Relaxed structures: I-42m Zr3GeO8(001) on I-42m NiSi3P4(102)

3 cells of Zr3GeO8(001) on 1 of NiSi3P4(102), with [010] along [010]; the film is strained by +2.9% and −2.8% in the plane and +0.4% along its normal. The learned potential PET-MAD placed the film on the substrate, for up to three pairs of terminations. DFT then relaxed up to 6 Å on each side of the interface, with the rest of the substrate held and the rest of the film rigid, and the same atoms of each slab alone.

The interface (12 Ge, 13 Ni, 96 O, 52 P, 39 Si and 36 Zr atoms), relaxed in r2SCAN+rVV10:
248
Lattice="5.1548 0 0 0 14.6 0 0 0 57.6" pbc="T T F"
P 1.194 1.849 6.546
P 1.347 5.435 7.129
P 1.139 9.335 7.217
P 1.273 12.862 7.299
Ni 0.561 7.343 7.85
Si 0.567 0.312 7.934
Si 0.593 3.485 7.855
Si 0.396 11.055 8.402
Ni 2.15 1.862 8.849
P 3.755 3.537 9.035
Si 2.522 5.512 8.968
P 3.929 7.311 9.003
Si 2.401 8.995 8.98
P 3.768 0.256 9.064
Si 2.579 12.913 9.094
P 3.577 10.94 9.31
Ni 0.059 11.024 10.774
Si 5.069 0.112 10.91
P 1.27 1.906 10.868
Si 5.077 3.7 10.867
Si 0.009 7.294 10.899
P 1.24 9.179 10.925
P 1.217 12.854 10.933
P 1.344 5.462 10.973
Si 2.577 1.87 12.73
P 3.823 3.772 12.715
Ni 2.577 5.52 12.73
P 3.823 7.268 12.745
Si 2.577 9.17 12.73
P 3.91 11.01 12.654
Si 2.577 12.82 12.73
P 3.91 0.03 12.807
P 1.332 5.53 14.479
P 1.245 12.892 14.54
Ni 0 0.04 14.555
P 1.245 1.788 14.57
Si 0 3.69 14.555
Si 0 7.34 14.555
P 1.332 9.15 14.632
Si 0 10.99 14.555
P 3.91 0.05 16.304
Si 2.577 1.86 16.38
Si 2.577 5.51 16.38
P 3.823 7.412 16.365
Ni 2.577 9.16 16.38
P 3.823 10.908 16.395
Si 2.577 12.81 16.38
P 3.91 3.67 16.457
P 1.332 9.17 18.129
Si 0 0.03 18.205
P 1.245 1.932 18.19
Ni 0 3.68 18.205
P 1.245 5.428 18.22
Si 0 7.33 18.205
Si 0 10.98 18.205
P 1.332 12.79 18.282
Si 2.577 1.85 20.03
P 3.91 3.69 19.954
Si 2.577 5.5 20.03
Si 2.577 9.15 20.03
P 3.823 11.052 20.015
Ni 2.577 12.8 20.03
P 3.823 14.548 20.045
P 3.91 7.31 20.107
P 1.245 5.572 21.84
P 1.332 12.81 21.779
Si 0 0.02 21.855
P 1.332 1.83 21.932
Si 0 3.67 21.855
Ni 0 7.32 21.855
P 1.245 9.068 21.87
Si 0 10.97 21.855
P 3.91 7.33 23.604
P 3.823 0.092 23.665
Ni 2.577 1.84 23.68
P 3.823 3.588 23.695
Si 2.577 5.49 23.68
Si 2.577 9.14 23.68
Si 2.577 12.79 23.68
P 3.91 10.95 23.757
P 1.359 1.814 25.421
Si 0.008 3.628 25.493
Si 5.119 7.303 25.543
P 1.226 9.217 25.498
Ni 5.134 10.97 25.532
P 1.255 12.702 25.516
Si 0.028 14.592 25.497
P 1.304 5.46 25.56
Si 2.646 1.733 27.301
P 3.785 3.687 27.254
Ni 2.557 5.435 27.277
Si 2.57 9.175 27.332
P 3.863 11.036 27.27
Si 2.57 12.858 27.337
P 3.719 7.209 27.383
P 4.041 14.548 27.469
Si 0.062 3.467 28.962
P 1.272 5.359 29.027
P 1.371 1.692 29.113
Si 0.056 7.179 29.052
P 1.128 9.172 29.054
Si 0.036 11.146 29.091
P 1.471 12.813 29.27
Ni 0.06 14.479 29.459
O 4.368 2.992 30.271
O 4.928 7.154 30.71
O 3.598 0.05 30.776
O 4.923 11.314 30.78
O 3.146 9.502 30.923
O 3.106 5.164 31.263
Zr 1.866 0.666 31.468
Zr 1.645 10.541 31.632
Zr 1.345 5.838 31.685
Zr 4.27 13.056 31.811
Zr 3.849 3.51 32.061
Zr 3.987 8.26 32.123
O 2.516 12.121 32.512
O 2.262 2.314 32.605
O 0.481 4.362 32.695
O 0.628 14.103 32.668
O 2.307 7.29 32.772
O 0.517 9.251 32.751
O 3.084 14.371 33.427
O 4.914 2.102 33.486
O 5.005 6.85 33.52
O 5.148 11.782 33.479
O 2.981 9.633 33.559
O 2.932 4.613 33.732
Ge 4.013 0.916 34.413
Zr 1.377 3.291 34.399
Ge 4.086 10.726 34.424
Zr 1.495 13.12 34.361
Ge 3.998 5.772 34.508
Zr 1.426 8.244 34.452
O 2.861 1.93 35.318
O 2.977 11.772 35.302
O 5.12 14.453 35.306
O 5.107 4.72 35.383
O 2.922 6.861 35.386
O 5.094 9.607 35.352
O 0.386 2.342 36.077
O 0.419 7.253 36.084
O 2.432 9.206 36.101
O 0.453 12.119 36.083
O 2.443 14.064 36.081
O 2.386 4.274 36.163
Zr 4.005 3.353 36.987
Zr 4.005 8.22 36.987
Zr 4.005 13.086 36.987
Zr 1.428 0.919 37.099
Zr 1.428 5.786 37.099
Zr 1.428 10.653 37.099
O 3.012 1.885 37.994
O 4.998 4.819 37.995
O 3.012 6.752 37.994
O 4.998 9.686 37.995
O 3.012 11.618 37.994
O 4.998 14.552 37.995
O 0.356 2.29 38.732
O 2.498 4.414 38.734
O 0.356 7.157 38.732
O 2.498 9.28 38.734
O 0.356 12.023 38.732
O 2.498 14.147 38.734
Zr 4.005 0.917 39.667
Ge 1.426 3.351 39.668
Zr 4.005 5.784 39.667
Ge 1.426 8.218 39.668
Zr 4.005 10.65 39.667
Ge 1.426 13.084 39.668
O 2.499 2.29 40.603
O 0.348 4.406 40.605
O 2.499 7.157 40.603
O 0.348 9.273 40.605
O 2.499 12.024 40.603
O 0.348 14.139 40.605
O 4.994 1.877 41.344
O 3.007 4.816 41.338
O 4.994 6.744 41.344
O 3.007 9.682 41.338
O 4.994 11.611 41.344
O 3.007 14.549 41.338
Zr 1.428 0.92 42.235
Zr 1.428 5.787 42.235
Zr 1.428 10.653 42.235
Zr 4.005 3.353 42.347
Zr 4.005 8.219 42.347
Zr 4.005 13.086 42.347
O 2.421 2.385 43.242
O 0.435 4.319 43.241
O 2.421 7.252 43.242
O 0.435 9.185 43.241
O 2.421 12.119 43.242
O 0.435 14.052 43.241
O 5.075 1.981 43.981
O 2.933 4.723 43.979
O 5.075 6.847 43.981
O 2.933 9.59 43.979
O 5.075 11.714 43.981
O 2.933 14.457 43.979
Ge 4.004 0.918 44.915
Zr 1.427 3.351 44.914
Ge 4.004 5.784 44.915
Zr 1.427 8.217 44.914
Ge 4.004 10.651 44.915
Zr 1.427 13.084 44.914
O 2.926 1.973 45.852
O 5.076 4.724 45.851
O 2.926 6.839 45.852
O 5.076 9.59 45.851
O 2.926 11.706 45.852
O 5.076 14.457 45.851
O 0.452 2.378 46.623
O 2.401 4.32 46.626
O 0.452 7.245 46.623
O 2.401 9.187 46.626
O 0.452 12.112 46.623
O 2.401 14.053 46.626
Zr 4.008 3.355 47.451
Zr 4.008 8.221 47.451
Zr 4.008 13.088 47.451
Zr 1.433 0.921 47.658
Zr 1.433 5.788 47.658
Zr 1.433 10.655 47.658
O 3.05 1.892 48.448
O 4.97 4.814 48.447
O 3.05 6.759 48.448
O 4.97 9.681 48.447
O 3.05 11.626 48.448
O 4.97 14.547 48.447
O 0.4 2.23 49.404
O 2.467 4.479 49.407
O 0.4 7.096 49.404
O 2.467 9.345 49.407
O 0.4 11.963 49.404
O 2.467 14.212 49.407
Zr 4.01 0.919 50.117
Zr 4.01 5.786 50.117
Zr 4.01 10.652 50.117
Ge 1.432 3.354 50.364
Ge 1.432 8.221 50.364
Ge 1.432 13.088 50.364
O 2.662 2.25 51.059
O 0.203 4.46 51.059
O 2.662 7.116 51.059
O 0.203 9.327 51.059
O 2.662 11.983 51.059
O 0.203 14.193 51.059

The strained slab of I-42m Zr3GeO8(001) alone (12 Ge, 96 O and 36 Zr atoms), relaxed in r2SCAN+rVV10:
144
Lattice="5.1548 0 0 0 14.6 0 0 0 33.6" pbc="T T F"
O 0.019 2.026 6.702
O 2.811 4.62 6.703
O 0.019 6.892 6.702
O 2.811 9.487 6.703
O 0.02 11.759 6.702
O 2.811 14.354 6.703
Zr 1.415 0.89 7.597
Zr 1.415 5.756 7.597
Zr 1.415 10.623 7.597
Zr 3.992 3.323 7.699
Zr 3.993 8.19 7.699
Zr 3.993 13.056 7.699
O 2.425 2.33 8.54
O 0.406 4.314 8.54
O 2.426 7.196 8.54
O 0.406 9.181 8.54
O 2.426 12.063 8.54
O 0.406 14.048 8.54
O 5.06 1.974 9.378
O 2.927 4.669 9.378
O 5.06 6.841 9.378
O 2.927 9.536 9.378
O 5.06 11.707 9.378
O 2.927 14.402 9.378
Ge 3.994 0.888 10.281
Zr 1.416 3.321 10.262
Ge 3.994 5.755 10.281
Zr 1.416 8.188 10.262
Ge 3.994 10.622 10.28
Zr 1.416 13.055 10.262
O 2.915 1.962 11.191
O 5.071 4.68 11.191
O 2.915 6.829 11.191
O 5.072 9.547 11.191
O 2.915 11.696 11.191
O 5.072 14.414 11.191
O 0.424 2.351 11.95
O 2.408 4.29 11.951
O 0.424 7.218 11.95
O 2.408 9.157 11.951
O 0.425 12.084 11.95
O 2.408 14.023 11.951
Zr 3.993 3.32 12.837
Zr 3.993 8.187 12.837
Zr 3.993 13.053 12.837
Zr 1.416 0.886 12.949
Zr 1.416 5.753 12.949
Zr 1.416 10.62 12.949
O 3 1.852 13.843
O 4.986 4.785 13.844
O 3 6.718 13.843
O 4.986 9.652 13.844
O 3 11.585 13.843
O 4.986 14.519 13.844
O 0.344 2.257 14.581
O 2.486 4.38 14.583
O 0.344 7.123 14.581
O 2.486 9.247 14.583
O 0.344 11.99 14.581
O 2.486 14.114 14.583
Zr 3.993 0.884 15.516
Ge 1.414 3.318 15.517
Zr 3.993 5.75 15.516
Ge 1.414 8.184 15.517
Zr 3.993 10.617 15.516
Ge 1.414 13.051 15.517
O 2.487 2.257 16.452
O 0.336 4.373 16.454
O 2.487 7.124 16.452
O 0.336 9.239 16.454
O 2.487 11.99 16.452
O 0.336 14.106 16.454
O 4.982 1.844 17.193
O 2.995 4.782 17.188
O 4.982 6.711 17.193
O 2.995 9.649 17.188
O 4.982 11.577 17.193
O 2.995 14.516 17.188
Zr 1.416 0.887 18.084
Zr 1.416 5.753 18.084
Zr 1.416 10.62 18.084
Zr 3.993 3.32 18.196
Zr 3.993 8.186 18.196
Zr 3.993 13.053 18.196
O 2.409 2.352 19.091
O 0.422 4.285 19.091
O 2.409 7.219 19.091
O 0.422 9.152 19.091
O 2.409 12.085 19.091
O 0.422 14.018 19.091
O 5.063 1.947 19.831
O 2.921 4.69 19.829
O 5.063 6.814 19.831
O 2.921 9.557 19.829
O 5.063 11.681 19.831
O 2.921 14.423 19.829
Ge 3.992 0.884 20.765
Zr 1.415 3.317 20.763
Ge 3.992 5.751 20.765
Zr 1.415 8.184 20.763
Ge 3.992 10.618 20.765
Zr 1.415 13.05 20.763
O 2.913 1.939 21.701
O 5.064 4.69 21.7
O 2.913 6.806 21.701
O 5.064 9.557 21.7
O 2.913 11.673 21.701
O 5.064 14.424 21.7
O 0.44 2.345 22.473
O 2.389 4.287 22.475
O 0.44 7.212 22.473
O 2.389 9.153 22.475
O 0.44 12.078 22.473
O 2.389 14.02 22.475
Zr 3.996 3.321 23.3
Zr 3.996 8.188 23.3
Zr 3.996 13.055 23.3
Zr 1.42 0.888 23.507
Zr 1.42 5.755 23.507
Zr 1.42 10.621 23.507
O 3.038 1.859 24.297
O 4.958 4.781 24.296
O 3.038 6.726 24.297
O 4.958 9.647 24.296
O 3.038 11.592 24.297
O 4.958 14.514 24.296
O 0.388 2.196 25.253
O 2.455 4.445 25.256
O 0.388 7.063 25.253
O 2.455 9.312 25.256
O 0.388 11.93 25.253
O 2.455 14.179 25.256
Zr 3.998 0.886 25.966
Zr 3.998 5.753 25.966
Zr 3.998 10.619 25.966
Ge 1.42 3.321 26.214
Ge 1.42 8.188 26.214
Ge 1.42 13.054 26.214
O 2.65 2.216 26.908
O 0.19 4.426 26.908
O 2.65 7.083 26.908
O 0.19 9.293 26.908
O 2.65 11.95 26.908
O 0.19 14.16 26.908

The interface (12 Ge, 13 Ni, 96 O, 52 P, 39 Si and 36 Zr atoms), relaxed in r2SCAN+rVV10:
248
Lattice="5.1548 0 0 0 14.6 0 0 0 57.6" pbc="T T F"
P 1.194 1.849 6.581
P 1.347 5.435 7.164
P 1.139 9.335 7.252
P 1.273 12.862 7.334
Si 0.593 3.485 7.89
Ni 0.561 7.343 7.885
Si 0.567 0.312 7.969
Si 0.396 11.055 8.437
Ni 2.15 1.862 8.884
Si 2.522 5.512 9.004
P 3.929 7.311 9.038
Si 2.401 8.995 9.016
P 3.768 0.256 9.1
P 3.755 3.537 9.071
Si 2.579 12.913 9.13
P 3.577 10.94 9.345
Ni 0.059 11.024 10.809
Si 5.069 0.112 10.945
P 1.27 1.906 10.903
Si 5.077 3.7 10.902
Si 0.009 7.294 10.934
P 1.344 5.462 11.008
P 1.24 9.179 10.96
P 1.217 12.854 10.968
P 3.91 11.01 12.689
P 3.91 0.03 12.842
Si 2.577 1.87 12.765
P 3.823 3.772 12.751
Ni 2.577 5.52 12.765
P 3.823 7.268 12.78
Si 2.577 9.17 12.765
Si 2.577 12.82 12.765
P 1.332 5.53 14.514
Ni 0 0.04 14.59
P 1.245 1.788 14.605
Si 0 3.69 14.59
Si 0 7.34 14.59
Si 0 10.99 14.59
P 1.245 12.892 14.575
P 1.332 9.15 14.667
P 3.91 0.05 16.339
Si 2.577 1.86 16.415
Si 2.577 5.51 16.415
P 3.823 7.412 16.401
Ni 2.577 9.16 16.415
P 3.823 10.908 16.43
Si 2.577 12.81 16.415
P 3.91 3.67 16.492
Si 0 0.03 18.24
P 1.245 1.932 18.226
Ni 0 3.68 18.24
Si 0 7.33 18.24
P 1.332 9.17 18.164
Si 0 10.98 18.24
P 1.245 5.428 18.255
P 1.332 12.79 18.317
P 3.91 3.69 19.989
Si 2.577 1.85 20.065
Si 2.577 5.5 20.065
P 3.91 7.31 20.142
Si 2.577 9.15 20.065
P 3.823 11.052 20.05
Ni 2.577 12.8 20.065
P 3.823 14.548 20.08
P 1.332 12.81 21.814
Si 0 0.02 21.89
Si 0 3.67 21.89
P 1.245 5.572 21.875
Ni 0 7.32 21.89
P 1.245 9.068 21.905
Si 0 10.97 21.89
P 1.332 1.83 21.967
P 3.91 7.33 23.639
P 3.823 0.092 23.7
Ni 2.577 1.84 23.715
P 3.823 3.588 23.73
Si 2.577 5.49 23.715
Si 2.577 9.14 23.715
Si 2.577 12.79 23.715
P 3.91 10.95 23.792
Si 0.047 0.002 25.516
P 1.388 1.829 25.481
Si 0.031 3.638 25.522
P 1.204 9.209 25.533
P 1.245 12.704 25.548
P 1.321 5.465 25.609
Si 5.106 7.302 25.581
Ni 5.13 10.966 25.556
P 3.791 11.023 27.234
Si 2.735 1.758 27.343
P 3.889 3.714 27.336
Ni 2.583 5.422 27.329
P 3.684 7.239 27.413
Si 2.487 9.175 27.402
Si 2.546 12.867 27.381
P 4.066 14.537 27.473
Si 0.258 3.499 29.014
Si 5.098 11.14 29.029
P 1.332 5.531 29.09
Si 5.097 7.2 29.125
P 0.998 9.192 29.142
P 1.567 1.701 29.206
Ni 0.355 14.515 29.151
P 1.468 12.676 29.319
O 4.532 2.884 30.264
O 4.755 11.319 30.719
O 4.681 6.95 30.756
O 3.326 14.12 30.832
O 3.048 9.205 30.881
O 2.164 4.041 31.073
Zr 1.706 0.468 31.583
Ge 3.607 3.321 31.631
Ge 4.132 12.783 31.601
Zr 1.577 10.346 31.674
Zr 1.168 5.591 31.774
Ge 3.866 8.084 31.903
O 4.7 4.403 32.493
O 0.215 13.716 32.494
O 3.041 1.963 32.58
O 2.675 6.925 32.574
O 0.096 9.005 32.572
O 2.99 11.789 32.558
O 0.515 1.648 33.166
O 0.549 11.313 33.348
O 0.171 6.624 33.396
O 2.595 9.354 33.382
O 2.588 14.255 33.408
O 2.2 4.602 33.525
Zr 4.163 0.682 34.148
Zr 4.134 10.416 34.249
Zr 3.937 5.43 34.297
Zr 1.509 12.823 34.346
Zr 1.48 2.959 34.388
Zr 1.433 7.931 34.366
O 4.992 3.954 35.206
O 5.005 13.746 35.178
O 3.063 2.002 35.255
O 2.982 6.926 35.266
O 4.985 8.884 35.252
O 3.044 11.774 35.253
O 0.406 1.653 35.941
O 2.518 4.356 36.047
O 0.358 6.511 35.991
O 2.454 9.221 36.011
O 0.378 11.406 35.985
O 2.452 14.056 36.041
Ge 1.429 0.589 36.922
Zr 4.007 3.023 36.921
Ge 1.429 5.455 36.922
Zr 4.007 7.889 36.921
Ge 1.429 10.322 36.922
Zr 4.007 12.756 36.921
O 2.502 1.649 37.858
O 0.351 4.4 37.859
O 2.502 6.516 37.858
O 0.351 9.267 37.859
O 2.502 11.383 37.858
O 0.351 14.134 37.859
O 4.997 2.062 38.599
O 3.01 3.991 38.593
O 4.997 6.929 38.599
O 3.01 8.857 38.593
O 4.997 11.796 38.599
O 3.01 13.724 38.593
Zr 1.43 3.02 39.489
Zr 1.43 7.886 39.489
Zr 1.43 12.753 39.489
Zr 4.008 0.587 39.601
Zr 4.008 5.454 39.601
Zr 4.008 10.32 39.601
O 2.424 1.554 40.496
O 0.437 4.488 40.496
O 2.424 6.421 40.496
O 0.437 9.354 40.496
O 2.424 11.287 40.496
O 0.437 14.221 40.496
O 5.078 1.959 41.236
O 2.936 4.083 41.234
O 5.078 6.826 41.236
O 2.936 8.95 41.234
O 5.078 11.693 41.236
O 2.936 13.816 41.234
Zr 1.43 0.589 42.169
Ge 4.007 3.022 42.17
Zr 1.43 5.456 42.169
Ge 4.007 7.889 42.17
Zr 1.43 10.323 42.169
Ge 4.007 12.755 42.17
O 2.928 1.967 43.107
O 5.079 4.083 43.105
O 2.928 6.834 43.107
O 5.079 8.949 43.105
O 2.928 11.7 43.107
O 5.079 13.816 43.105
O 0.432 1.557 43.84
O 2.419 4.496 43.846
O 0.432 6.424 43.84
O 2.419 9.362 43.846
O 0.432 11.29 43.84
O 2.419 14.229 43.846
Zr 4.008 0.587 44.737
Zr 4.008 5.453 44.737
Zr 4.008 10.32 44.737
Zr 1.43 3.02 44.849
Zr 1.43 7.887 44.849
Zr 1.43 12.754 44.849
O 3.015 2.054 45.743
O 5.001 3.987 45.744
O 3.015 6.921 45.743
O 5.001 8.854 45.744
O 3.015 11.788 45.743
O 5.001 13.721 45.744
O 0.352 1.662 46.496
O 2.512 4.38 46.498
O 0.352 6.529 46.496
O 2.512 9.246 46.498
O 0.352 11.396 46.496
O 2.512 14.113 46.498
Ge 1.432 0.589 47.406
Zr 4.009 3.022 47.428
Ge 1.432 5.456 47.406
Zr 4.009 7.889 47.428
Ge 1.432 10.322 47.406
Zr 4.009 12.756 47.428
O 2.496 1.674 48.313
O 0.369 4.369 48.314
O 2.496 6.541 48.313
O 0.369 9.235 48.314
O 2.496 11.408 48.313
O 0.369 14.102 48.314
O 5.021 2.03 49.148
O 3 4.015 49.149
O 5.021 6.897 49.148
O 3 8.881 49.149
O 5.021 11.763 49.148
O 3 13.748 49.149
Zr 1.434 3.022 49.989
Zr 1.434 7.888 49.989
Zr 1.434 12.755 49.989
Zr 4.011 0.589 50.091
Zr 4.011 5.455 50.091
Zr 4.011 10.322 50.091
O 2.622 1.731 50.997
O 0.241 4.309 50.998
O 2.622 6.598 50.997
O 0.241 9.176 50.998
O 2.622 11.465 50.997
O 0.241 14.042 50.998

The strained slab of I-42m Zr3GeO8(001) alone (12 Ge, 96 O and 36 Zr atoms), relaxed in r2SCAN+rVV10:
144
Lattice="5.1548 0 0 0 14.6 0 0 0 33.6" pbc="T T F"
O 0.437 1.849 6.697
O 3.127 4.059 6.702
O 0.438 6.716 6.696
O 3.127 8.926 6.703
O 0.437 11.582 6.697
O 3.127 13.793 6.702
Ge 4.354 2.952 7.374
Ge 4.354 7.819 7.374
Ge 4.354 12.686 7.374
Zr 1.761 0.514 7.641
Zr 1.761 5.381 7.641
Zr 1.761 10.248 7.641
O 3.328 1.799 8.297
O 3.328 6.666 8.297
O 3.328 11.532 8.297
O 0.227 4.043 8.382
O 0.227 8.91 8.382
O 0.227 13.776 8.382
O 0.775 1.492 9.326
O 2.669 4.423 9.323
O 0.775 6.359 9.327
O 2.669 9.29 9.323
O 0.775 11.226 9.326
O 2.669 14.157 9.323
Zr 4.217 0.67 10.076
Zr 4.217 5.537 10.076
Zr 4.217 10.403 10.076
Zr 1.527 3.091 10.319
Zr 1.527 7.957 10.319
Zr 1.526 12.824 10.319
O 3.107 2.011 11.117
O 5.03 3.997 11.124
O 3.107 6.878 11.117
O 5.03 8.864 11.124
O 3.107 11.744 11.117
O 5.03 13.731 11.124
O 0.414 1.67 11.908
O 0.414 6.536 11.908
O 0.414 11.403 11.908
O 2.478 4.307 11.962
O 2.478 9.174 11.962
O 2.478 14.04 11.962
Ge 1.448 0.575 12.836
Zr 4.026 3.009 12.835
Ge 1.448 5.441 12.836
Zr 4.026 7.876 12.835
Ge 1.448 10.308 12.836
Zr 4.026 12.742 12.835
O 2.52 1.636 13.771
O 0.37 4.387 13.773
O 2.52 6.502 13.771
O 0.37 9.253 13.773
O 2.52 11.369 13.771
O 0.37 14.12 13.773
O 5.015 2.049 14.512
O 3.028 3.977 14.507
O 5.015 6.915 14.512
O 3.028 8.844 14.507
O 5.015 11.782 14.512
O 3.028 13.71 14.507
Zr 1.449 3.006 15.403
Zr 1.449 7.873 15.403
Zr 1.449 12.739 15.403
Zr 4.026 0.573 15.515
Zr 4.026 5.44 15.515
Zr 4.026 10.306 15.515
O 2.442 1.54 16.41
O 0.456 4.474 16.41
O 2.442 6.407 16.41
O 0.456 9.341 16.41
O 2.442 11.274 16.41
O 0.456 14.207 16.41
O 5.097 1.945 17.15
O 2.955 4.069 17.148
O 5.097 6.812 17.15
O 2.955 8.936 17.148
O 5.097 11.679 17.15
O 2.955 13.803 17.148
Zr 1.449 0.576 18.082
Ge 4.025 3.008 18.084
Zr 1.449 5.442 18.082
Ge 4.025 7.875 18.084
Zr 1.449 10.309 18.082
Ge 4.025 12.742 18.084
O 2.947 1.953 19.02
O 5.098 4.069 19.019
O 2.947 6.82 19.02
O 5.098 8.936 19.019
O 2.947 11.687 19.02
O 5.098 13.802 19.019
O 0.451 1.544 19.754
O 2.438 4.482 19.76
O 0.451 6.41 19.754
O 2.438 9.349 19.76
O 0.451 11.277 19.754
O 2.438 14.215 19.76
Zr 4.027 0.573 20.65
Zr 4.027 5.439 20.65
Zr 4.027 10.306 20.65
Zr 1.449 3.006 20.763
Zr 1.449 7.873 20.763
Zr 1.449 12.74 20.763
O 3.033 2.041 21.657
O 5.02 3.974 21.658
O 3.033 6.908 21.657
O 5.02 8.84 21.658
O 3.033 11.774 21.657
O 5.02 13.707 21.658
O 0.37 1.649 22.41
O 2.531 4.366 22.412
O 0.37 6.515 22.41
O 2.531 9.232 22.412
O 0.37 11.382 22.41
O 2.531 14.099 22.412
Ge 1.451 0.575 23.32
Zr 4.028 3.009 23.342
Ge 1.451 5.442 23.32
Zr 4.028 7.875 23.342
Ge 1.451 10.309 23.32
Zr 4.028 12.742 23.342
O 2.515 1.661 24.227
O 0.388 4.355 24.228
O 2.515 6.527 24.227
O 0.388 9.222 24.228
O 2.515 11.394 24.227
O 0.388 14.088 24.228
O 5.04 2.016 25.062
O 3.019 4.001 25.062
O 5.04 6.883 25.062
O 3.019 8.868 25.062
O 5.04 11.75 25.062
O 3.019 13.734 25.062
Zr 1.452 3.008 25.903
Zr 1.452 7.875 25.903
Zr 1.452 12.742 25.903
Zr 4.029 0.575 26.005
Zr 4.029 5.441 26.005
Zr 4.029 10.308 26.005
O 2.641 1.718 26.911
O 0.26 4.295 26.912
O 2.641 6.584 26.911
O 0.26 9.162 26.912
O 2.641 11.451 26.911
O 0.26 14.029 26.912
